Relaxed structures from a DFT study of RuCp2 adsorbed on Ru(0001) precovered with 5.0 O per nm²

They can include metastable forms and reference structures, such as a clean host or a free molecule. Learned potentials proposed many of the starting structures, and made any amorphous part.

A slab (C10H10O8Ru101), relaxed in rev-vdW-DF2 with the first 50 atoms held:
129
Lattice="13.5531 0 0 -6.7765 11.7373 0 0 0 27.5" pbc="T T F"
Ru 0 1.565 6
Ru 2.711 1.565 6
Ru 5.421 1.565 6
Ru 8.132 1.565 6
Ru 10.842 1.565 6
Ru -1.355 3.912 6
Ru 1.355 3.912 6
Ru 4.066 3.912 6
Ru 6.777 3.912 6
Ru 9.487 3.912 6
Ru -2.711 6.26 6
Ru 0 6.26 6
Ru 2.711 6.26 6
Ru 5.421 6.26 6
Ru 8.132 6.26 6
Ru -4.066 8.607 6
Ru -1.355 8.607 6
Ru 1.355 8.607 6
Ru 4.066 8.607 6
Ru 6.776 8.607 6
Ru -5.421 10.955 6
Ru -2.711 10.955 6
Ru 0 10.955 6
Ru 2.711 10.955 6
Ru 5.421 10.955 6
Ru 1.355 0.782 8.138
Ru 4.066 0.782 8.138
Ru 6.777 0.782 8.138
Ru 9.487 0.782 8.138
Ru 12.198 0.782 8.138
Ru 0 3.13 8.138
Ru 2.711 3.13 8.138
Ru 5.421 3.13 8.138
Ru 8.132 3.13 8.138
Ru 10.843 3.13 8.138
Ru -1.355 5.477 8.138
Ru 1.355 5.477 8.138
Ru 4.066 5.477 8.138
Ru 6.777 5.477 8.138
Ru 9.487 5.477 8.138
Ru -2.711 7.825 8.138
Ru 0 7.825 8.138
Ru 2.711 7.825 8.138
Ru 5.421 7.825 8.138
Ru 8.132 7.825 8.138
Ru -4.066 10.172 8.138
Ru -1.355 10.172 8.138
Ru 1.355 10.172 8.138
Ru 4.066 10.172 8.138
Ru 6.777 10.172 8.138
Ru 2.716 1.566 10.244
Ru -1.35 3.91 10.241
Ru 1.355 8.617 10.248
Ru 6.79 8.594 10.244
Ru 2.704 10.953 10.248
Ru 0.015 1.572 10.286
Ru 5.413 1.584 10.308
Ru 8.139 1.57 10.297
Ru 10.834 1.575 10.293
Ru 1.362 3.889 10.307
Ru 4.066 3.9 10.265
Ru 6.777 3.905 10.252
Ru 9.494 3.889 10.295
Ru -2.687 6.269 10.293
Ru -0.015 6.268 10.293
Ru 2.722 6.269 10.281
Ru 5.419 6.266 10.301
Ru 8.129 6.285 10.301
Ru -4.072 8.595 10.257
Ru -1.355 8.599 10.302
Ru 4.074 8.6 10.306
Ru 0.023 10.945 10.296
Ru 5.428 10.94 10.28
Ru -5.423 10.955 10.305
Ru -2.712 10.963 10.285
Ru 12.259 0.748 12.323
Ru 1.369 5.459 12.313
Ru 9.486 5.494 12.317
Ru 1.279 0.73 12.402
Ru 4.09 0.734 12.376
Ru 6.724 0.764 12.367
Ru 9.503 0.865 12.396
Ru 0.033 3.114 12.383
Ru 5.439 3.136 12.427
Ru 8.22 3.1 12.403
Ru 10.773 3.084 12.407
Ru 2.663 3.155 12.441
Ru 6.818 5.508 12.375
Ru -1.346 5.564 12.403
Ru 4.045 5.564 12.407
Ru -2.63 7.775 12.411
Ru -0.058 7.774 12.395
Ru 2.784 7.755 12.405
Ru 5.355 7.791 12.405
Ru -4.045 10.183 12.366
Ru -1.342 10.229 12.36
Ru 1.357 10.175 12.393
Ru 4.099 10.188 12.371
Ru 6.743 10.257 12.401
Ru 8.126 7.771 12.452
O 2.677 1.468 13.594
O -1.373 3.921 13.552
O 6.896 3.942 13.618
O 4.051 4.004 13.631
O 1.353 8.506 13.587
O -3.979 8.626 13.606
O 6.688 8.657 13.598
O 2.77 11.023 13.607
H 7.74 0.317 14.694
H -0.355 9.667 14.739
C 6.662 0.195 14.82
C -0.82 10.647 14.86
C 5.753 1.201 15.328
H 5.97 2.264 15.408
C -2.143 10.897 15.383
H -2.921 10.148 15.509
C 4.515 0.561 15.653
H 3.619 1.064 16.003
Ru -0.661 11.459 16.895
H 2.075 11.637 17.941
H 0.881 9.211 17.985
C 0.423 10.152 18.28
C 1.055 11.435 18.258
C 6.878 0.672 18.7
C -0.925 10.328 18.736
H 7.052 1.741 18.794
H -1.665 9.542 18.865
C -1.124 11.725 18.998
H 4.737 0.446 19.36

A slab (C10H10O8Ru101), relaxed in rev-vdW-DF2 with the first 50 atoms held:
129
Lattice="13.5531 0 0 -6.7765 11.7373 0 0 0 27.5" pbc="T T F"
Ru 0 1.565 6
Ru 2.711 1.565 6
Ru 5.421 1.565 6
Ru 8.132 1.565 6
Ru 10.842 1.565 6
Ru -1.355 3.912 6
Ru 1.355 3.912 6
Ru 4.066 3.912 6
Ru 6.777 3.912 6
Ru 9.487 3.912 6
Ru -2.711 6.26 6
Ru 0 6.26 6
Ru 2.711 6.26 6
Ru 5.421 6.26 6
Ru 8.132 6.26 6
Ru -4.066 8.607 6
Ru -1.355 8.607 6
Ru 1.355 8.607 6
Ru 4.066 8.607 6
Ru 6.776 8.607 6
Ru -5.421 10.955 6
Ru -2.711 10.955 6
Ru 0 10.955 6
Ru 2.711 10.955 6
Ru 5.421 10.955 6
Ru 1.355 0.782 8.138
Ru 4.066 0.782 8.138
Ru 6.777 0.782 8.138
Ru 9.487 0.782 8.138
Ru 12.198 0.782 8.138
Ru 0 3.13 8.138
Ru 2.711 3.13 8.138
Ru 5.421 3.13 8.138
Ru 8.132 3.13 8.138
Ru 10.843 3.13 8.138
Ru -1.355 5.477 8.138
Ru 1.355 5.477 8.138
Ru 4.066 5.477 8.138
Ru 6.777 5.477 8.138
Ru 9.487 5.477 8.138
Ru -2.711 7.825 8.138
Ru 0 7.825 8.138
Ru 2.711 7.825 8.138
Ru 5.421 7.825 8.138
Ru 8.132 7.825 8.138
Ru -4.066 10.172 8.138
Ru -1.355 10.172 8.138
Ru 1.355 10.172 8.138
Ru 4.066 10.172 8.138
Ru 6.777 10.172 8.138
Ru 2.716 1.566 10.244
Ru -1.35 3.91 10.241
Ru 1.355 8.617 10.248
Ru 6.79 8.594 10.244
Ru 2.704 10.952 10.248
Ru 0.015 1.572 10.286
Ru 5.413 1.584 10.308
Ru 8.139 1.57 10.297
Ru 10.834 1.575 10.293
Ru 1.361 3.889 10.307
Ru 4.066 3.9 10.265
Ru 6.777 3.904 10.252
Ru 9.494 3.889 10.295
Ru -2.687 6.268 10.293
Ru -0.015 6.268 10.292
Ru 2.722 6.269 10.28
Ru 5.419 6.266 10.301
Ru 8.129 6.284 10.301
Ru -4.072 8.595 10.257
Ru -1.355 8.599 10.302
Ru 4.074 8.6 10.306
Ru 0.023 10.945 10.296
Ru 5.428 10.94 10.28
Ru -5.423 10.955 10.305
Ru -2.712 10.963 10.286
Ru 12.259 0.748 12.323
Ru 1.369 5.459 12.312
Ru 9.486 5.494 12.317
Ru 1.279 0.729 12.402
Ru 4.091 0.734 12.377
Ru 6.724 0.764 12.367
Ru 9.503 0.864 12.396
Ru 0.033 3.113 12.382
Ru 5.439 3.136 12.427
Ru 8.22 3.1 12.404
Ru 10.773 3.083 12.407
Ru 2.663 3.156 12.44
Ru 6.818 5.508 12.375
Ru -1.346 5.563 12.403
Ru 4.045 5.564 12.407
Ru -2.63 7.774 12.41
Ru -0.057 7.773 12.394
Ru 2.785 7.754 12.404
Ru 5.355 7.79 12.404
Ru -4.045 10.182 12.366
Ru -1.341 10.229 12.362
Ru 1.358 10.176 12.393
Ru 4.1 10.188 12.371
Ru 6.743 10.257 12.401
Ru 8.125 7.77 12.451
O 2.676 1.469 13.593
O -1.372 3.921 13.551
O 6.896 3.941 13.618
O 4.051 4.004 13.632
O 1.355 8.504 13.585
O -3.981 8.624 13.605
O 6.688 8.656 13.598
O 2.77 11.023 13.607
H 7.741 0.343 14.719
H -0.285 9.657 14.732
C 6.665 0.189 14.834
C -0.782 10.622 14.844
C 5.721 1.163 15.336
C -2.121 10.829 15.347
H 5.906 2.231 15.431
H -2.88 10.057 15.454
C 4.494 0.487 15.631
H 3.579 0.961 15.972
Ru -0.687 11.411 16.893
H 0.934 9.212 17.976
H 2.011 11.692 18.023
C 0.422 10.122 18.278
C 0.993 11.434 18.305
C 6.758 0.615 18.741
C -0.945 10.224 18.699
H -1.65 9.401 18.788
H 6.879 1.688 18.865
C -1.218 11.603 18.988
H 4.612 0.272 19.334

A slab (C10H10O8Ru101), relaxed in rev-vdW-DF2 with the first 50 atoms held:
129
Lattice="13.5531 0 0 -6.7765 11.7373 0 0 0 27.5" pbc="T T F"
Ru 0 1.565 6
Ru 2.711 1.565 6
Ru 5.421 1.565 6
Ru 8.132 1.565 6
Ru 10.842 1.565 6
Ru -1.355 3.912 6
Ru 1.355 3.912 6
Ru 4.066 3.912 6
Ru 6.777 3.912 6
Ru 9.487 3.912 6
Ru -2.711 6.26 6
Ru 0 6.26 6
Ru 2.711 6.26 6
Ru 5.421 6.26 6
Ru 8.132 6.26 6
Ru -4.066 8.607 6
Ru -1.355 8.607 6
Ru 1.355 8.607 6
Ru 4.066 8.607 6
Ru 6.776 8.607 6
Ru -5.421 10.955 6
Ru -2.711 10.955 6
Ru 0 10.955 6
Ru 2.711 10.955 6
Ru 5.421 10.955 6
Ru 1.355 0.782 8.138
Ru 4.066 0.782 8.138
Ru 6.777 0.782 8.138
Ru 9.487 0.782 8.138
Ru 12.198 0.782 8.138
Ru 0 3.13 8.138
Ru 2.711 3.13 8.138
Ru 5.421 3.13 8.138
Ru 8.132 3.13 8.138
Ru 10.843 3.13 8.138
Ru -1.355 5.477 8.138
Ru 1.355 5.477 8.138
Ru 4.066 5.477 8.138
Ru 6.777 5.477 8.138
Ru 9.487 5.477 8.138
Ru -2.711 7.825 8.138
Ru 0 7.825 8.138
Ru 2.711 7.825 8.138
Ru 5.421 7.825 8.138
Ru 8.132 7.825 8.138
Ru -4.066 10.172 8.138
Ru -1.355 10.172 8.138
Ru 1.355 10.172 8.138
Ru 4.066 10.172 8.138
Ru 6.777 10.172 8.138
Ru 2.724 1.567 10.244
Ru -1.367 3.898 10.244
Ru 6.787 3.901 10.245
Ru 2.71 6.261 10.248
Ru 6.771 8.602 10.241
Ru 2.712 10.958 10.232
Ru 0.013 1.569 10.275
Ru 5.404 1.559 10.289
Ru 8.145 1.58 10.306
Ru 10.831 1.578 10.304
Ru 1.355 3.91 10.287
Ru 4.066 3.911 10.28
Ru 9.488 3.891 10.263
Ru -2.71 6.259 10.3
Ru 0.012 6.269 10.286
Ru 5.414 6.272 10.289
Ru 8.131 6.267 10.305
Ru -4.07 8.59 10.305
Ru -1.339 8.611 10.251
Ru 1.358 8.607 10.285
Ru 4.069 8.612 10.296
Ru -0.01 10.942 10.299
Ru 5.425 10.938 10.289
Ru -5.433 10.957 10.307
Ru -2.701 10.962 10.269
Ru 6.753 0.783 12.329
Ru 12.249 0.759 12.329
Ru 2.703 3.121 12.345
Ru 4.045 5.486 12.342
Ru 0.004 7.819 12.349
Ru 1.254 0.77 12.407
Ru 9.482 0.823 12.397
Ru -0.006 3.125 12.359
Ru 5.414 3.117 12.36
Ru -1.328 5.487 12.356
Ru 1.379 5.487 12.355
Ru 6.745 5.476 12.355
Ru 9.478 5.574 12.418
Ru -2.771 7.744 12.41
Ru 2.714 7.798 12.371
Ru 5.418 7.83 12.362
Ru 8.214 7.786 12.409
Ru -4.082 10.163 12.378
Ru 1.332 10.181 12.366
Ru 4.059 10.188 12.367
Ru 6.781 10.255 12.406
Ru 4.102 0.815 12.463
Ru 8.129 3.079 12.478
Ru 10.829 3.082 12.474
Ru -1.305 10.182 12.464
O 2.612 1.6 13.628
O -1.281 3.944 13.638
O 9.476 4.007 13.64
O -1.359 8.496 13.629
O 6.808 8.624 13.581
O -2.756 10.922 13.639
O 2.693 10.972 13.619
O 6.687 3.938 13.652
C 2.582 5.028 14.739
C 3.848 5.754 14.728
C 3.539 7.184 14.742
H 2.474 3.951 14.847
C 1.495 5.998 14.759
C 2.089 7.336 14.763
H 4.833 5.314 14.884
H 0.443 5.772 14.926
H 4.266 7.983 14.874
H 1.545 8.265 14.92
Ru 2.737 6.241 16.563
H 2.465 3.933 18.34
H 4.841 5.238 18.324
C 2.602 5.011 18.354
C 3.858 5.702 18.352
H 0.49 5.795 18.377
C 1.558 5.996 18.378
C 3.593 7.109 18.369
C 2.17 7.291 18.386
H 4.34 7.899 18.366
H 1.648 8.244 18.395

A slab (C10H10O8Ru101), relaxed in rev-vdW-DF2 with the first 50 atoms held:
129
Lattice="13.5531 0 0 -6.7765 11.7373 0 0 0 27.5" pbc="T T F"
Ru 0 1.565 6
Ru 2.711 1.565 6
Ru 5.421 1.565 6
Ru 8.132 1.565 6
Ru 10.842 1.565 6
Ru -1.355 3.912 6
Ru 1.355 3.912 6
Ru 4.066 3.912 6
Ru 6.777 3.912 6
Ru 9.487 3.912 6
Ru -2.711 6.26 6
Ru 0 6.26 6
Ru 2.711 6.26 6
Ru 5.421 6.26 6
Ru 8.132 6.26 6
Ru -4.066 8.607 6
Ru -1.355 8.607 6
Ru 1.355 8.607 6
Ru 4.066 8.607 6
Ru 6.776 8.607 6
Ru -5.421 10.955 6
Ru -2.711 10.955 6
Ru 0 10.955 6
Ru 2.711 10.955 6
Ru 5.421 10.955 6
Ru 1.355 0.782 8.138
Ru 4.066 0.782 8.138
Ru 6.777 0.782 8.138
Ru 9.487 0.782 8.138
Ru 12.198 0.782 8.138
Ru 0 3.13 8.138
Ru 2.711 3.13 8.138
Ru 5.421 3.13 8.138
Ru 8.132 3.13 8.138
Ru 10.843 3.13 8.138
Ru -1.355 5.477 8.138
Ru 1.355 5.477 8.138
Ru 4.066 5.477 8.138
Ru 6.777 5.477 8.138
Ru 9.487 5.477 8.138
Ru -2.711 7.825 8.138
Ru 0 7.825 8.138
Ru 2.711 7.825 8.138
Ru 5.421 7.825 8.138
Ru 8.132 7.825 8.138
Ru -4.066 10.172 8.138
Ru -1.355 10.172 8.138
Ru 1.355 10.172 8.138
Ru 4.066 10.172 8.138
Ru 6.777 10.172 8.138
Ru 2.73 1.566 10.242
Ru 6.778 3.913 10.237
Ru 1.355 8.615 10.239
Ru 6.786 8.596 10.241
Ru 2.704 10.952 10.249
Ru 0.014 1.582 10.3
Ru 5.413 1.572 10.289
Ru 8.136 1.572 10.302
Ru 10.832 1.573 10.29
Ru -1.351 3.902 10.255
Ru 1.355 3.898 10.26
Ru 4.062 3.901 10.304
Ru 9.487 3.889 10.296
Ru -2.695 6.27 10.287
Ru 0.001 6.263 10.303
Ru 2.708 6.271 10.268
Ru 5.431 6.27 10.285
Ru 8.118 6.279 10.309
Ru -4.075 8.594 10.258
Ru -1.359 8.597 10.299
Ru 4.072 8.604 10.312
Ru -5.424 10.949 10.303
Ru 0.024 10.942 10.296
Ru 5.428 10.943 10.281
Ru -2.71 10.969 10.289
Ru 12.271 0.765 12.327
Ru 4.058 5.532 12.326
Ru 9.478 5.496 12.319
Ru 1.29 0.706 12.401
Ru 6.731 0.749 12.365
Ru 4.094 0.761 12.372
Ru 9.497 0.866 12.396
Ru -0.02 3.117 12.443
Ru 5.385 3.124 12.378
Ru 8.21 3.095 12.406
Ru 10.764 3.09 12.405
Ru 2.752 3.151 12.446
Ru 1.388 5.477 12.372
Ru 6.779 5.499 12.38
Ru -1.38 5.568 12.403
Ru 2.768 7.745 12.4
Ru -2.63 7.776 12.409
Ru -0.051 7.773 12.392
Ru 5.352 7.793 12.404
Ru -4.046 10.184 12.367
Ru -1.344 10.217 12.359
Ru 1.358 10.169 12.393
Ru 4.102 10.191 12.374
Ru 6.738 10.263 12.406
Ru 8.122 7.766 12.455
O 2.693 1.455 13.6
O 6.795 3.893 13.581
O -1.475 3.969 13.592
O 1.352 8.508 13.595
O -3.978 8.627 13.604
O 6.683 8.658 13.597
O 2.769 11.024 13.604
O 1.37 3.974 13.654
H 7.723 0.321 14.686
H -0.363 9.664 14.713
C 6.645 0.192 14.816
C -0.833 10.642 14.841
C 5.738 1.186 15.348
H 5.954 2.248 15.442
C -2.152 10.879 15.38
H -2.927 10.126 15.5
C 4.504 0.538 15.672
H 3.608 1.032 16.038
Ru -0.66 11.421 16.888
H 0.889 9.152 17.926
H 2.083 11.579 17.925
C 0.432 10.087 18.242
C 1.064 11.37 18.242
C 6.889 0.599 18.707
C -0.914 10.254 18.708
H 7.064 1.665 18.821
H -1.652 9.466 18.825
C -1.111 11.645 18.997
H 4.751 0.359 19.373

A slab (C10H10O8Ru101), relaxed in rev-vdW-DF2 with the first 50 atoms held:
129
Lattice="13.5531 0 0 -6.7765 11.7373 0 0 0 27.5" pbc="T T F"
Ru 0 1.565 6
Ru 2.711 1.565 6
Ru 5.421 1.565 6
Ru 8.132 1.565 6
Ru 10.842 1.565 6
Ru -1.355 3.912 6
Ru 1.355 3.912 6
Ru 4.066 3.912 6
Ru 6.777 3.912 6
Ru 9.487 3.912 6
Ru -2.711 6.26 6
Ru 0 6.26 6
Ru 2.711 6.26 6
Ru 5.421 6.26 6
Ru 8.132 6.26 6
Ru -4.066 8.607 6
Ru -1.355 8.607 6
Ru 1.355 8.607 6
Ru 4.066 8.607 6
Ru 6.776 8.607 6
Ru -5.421 10.955 6
Ru -2.711 10.955 6
Ru 0 10.955 6
Ru 2.711 10.955 6
Ru 5.421 10.955 6
Ru 1.355 0.782 8.138
Ru 4.066 0.782 8.138
Ru 6.777 0.782 8.138
Ru 9.487 0.782 8.138
Ru 12.198 0.782 8.138
Ru 0 3.13 8.138
Ru 2.711 3.13 8.138
Ru 5.421 3.13 8.138
Ru 8.132 3.13 8.138
Ru 10.843 3.13 8.138
Ru -1.355 5.477 8.138
Ru 1.355 5.477 8.138
Ru 4.066 5.477 8.138
Ru 6.777 5.477 8.138
Ru 9.487 5.477 8.138
Ru -2.711 7.825 8.138
Ru 0 7.825 8.138
Ru 2.711 7.825 8.138
Ru 5.421 7.825 8.138
Ru 8.132 7.825 8.138
Ru -4.066 10.172 8.138
Ru -1.355 10.172 8.138
Ru 1.355 10.172 8.138
Ru 4.066 10.172 8.138
Ru 6.777 10.172 8.138
Ru 6.772 3.92 10.242
Ru -2.712 6.254 10.248
Ru -2.698 10.942 10.248
Ru -0.004 10.943 10.243
Ru -0.01 1.558 10.265
Ru 2.716 1.555 10.285
Ru 5.417 1.568 10.309
Ru 8.13 1.568 10.283
Ru 10.859 1.558 10.259
Ru -1.353 3.917 10.298
Ru 1.356 3.914 10.278
Ru 4.074 3.907 10.271
Ru 9.482 3.931 10.311
Ru -0.003 6.243 10.275
Ru 5.435 6.244 10.291
Ru 8.123 6.249 10.265
Ru 2.705 6.264 10.264
Ru -4.067 8.611 10.305
Ru -1.344 8.622 10.311
Ru 1.375 8.617 10.265
Ru 4.064 8.613 10.271
Ru 6.784 8.616 10.282
Ru -5.413 10.947 10.3
Ru 2.714 10.948 10.294
Ru 5.425 10.972 10.266
Ru 2.775 3.144 12.332
Ru 1.36 5.446 12.333
Ru 4.025 5.508 12.329
Ru 2.76 7.84 12.326
Ru 5.39 7.78 12.319
Ru 1.379 0.805 12.374
Ru 6.813 0.788 12.377
Ru 9.467 0.819 12.368
Ru 4.03 0.867 12.405
Ru 5.355 3.073 12.408
Ru 8.134 3.093 12.38
Ru 0.032 3.227 12.406
Ru 10.792 3.151 12.381
Ru -1.293 5.429 12.391
Ru 6.737 5.497 12.44
Ru 9.525 5.462 12.443
Ru 0.043 7.808 12.372
Ru -2.672 7.862 12.382
Ru 8.11 7.915 12.408
Ru -4.137 10.137 12.401
Ru -1.371 10.136 12.433
Ru 4.009 10.101 12.396
Ru 6.84 10.107 12.406
Ru 1.433 10.163 12.381
Ru 12.19 0.796 12.488
O 0.124 1.664 13.625
O 6.747 3.819 13.604
O -2.597 6.295 13.614
O 8.127 6.358 13.615
O 5.424 10.789 13.603
O -2.81 11.002 13.604
O 0.075 10.962 13.611
O 10.721 1.637 13.668
H 0.744 8.437 14.119
C 0.068 7.68 14.666
H 1.564 5.996 14.98
C 0.702 6.559 15.346
H -1.645 9.007 15.329
C -0.994 8.159 15.533
H 2.448 10.596 15.519
H 3.843 8.464 16.434
C 2.255 10.058 16.447
C -0.014 6.317 16.554
Ru 0.904 8.327 16.579
C -1.052 7.3 16.668
C 2.986 8.921 16.924
H 0.192 5.522 17.265
H 0.483 11.15 17.29
C 1.212 10.348 17.38
H -1.765 7.377 17.485
C 2.394 8.507 18.162
C 1.294 9.387 18.442
H 2.722 7.677 18.782
H 0.644 9.339 19.312
